Relaxed surfaces of Hg2Ba9Te9 (I4/mmm)

Miller indices refer to the conventional cell with roughly a = 4.9 Å, c = 67.5 Å. A slab's termination, or an adsorbate's site, needn't be the most stable one. Unless it was free, the lattice is the bulk crystal's, which may come from another functional.

A (001) slab (9 Ba, 2 Hg and 9 Te atoms), relaxed in r2SCAN+rVV10 with the first 12 atoms held:
20
Lattice="4.9433 0 0 0 4.9433 0 0 0 46.7029" pbc="T T F"
Te 0 0 14.215
Ba 2.472 2.472 14.243
Ba 0 0 17.739
Te 2.472 2.472 17.751
Te 0 0 21.253
Ba 2.472 2.472 21.257
Ba 0 0 24.765
Te 2.472 2.472 24.765
Te 0 0 28.278
Ba 2.472 2.472 28.274
Ba 0 0 31.791
Te 2.472 2.472 31.78
Hg 2.472 0 7.909
Hg 0 2.472 7.909
Ba 0 0 10.73
Te 2.472 2.472 10.782
Te 0 0 35.296
Ba 2.472 2.472 35.309
Ba 0 0 38.737
Te 2.472 2.472 38.814
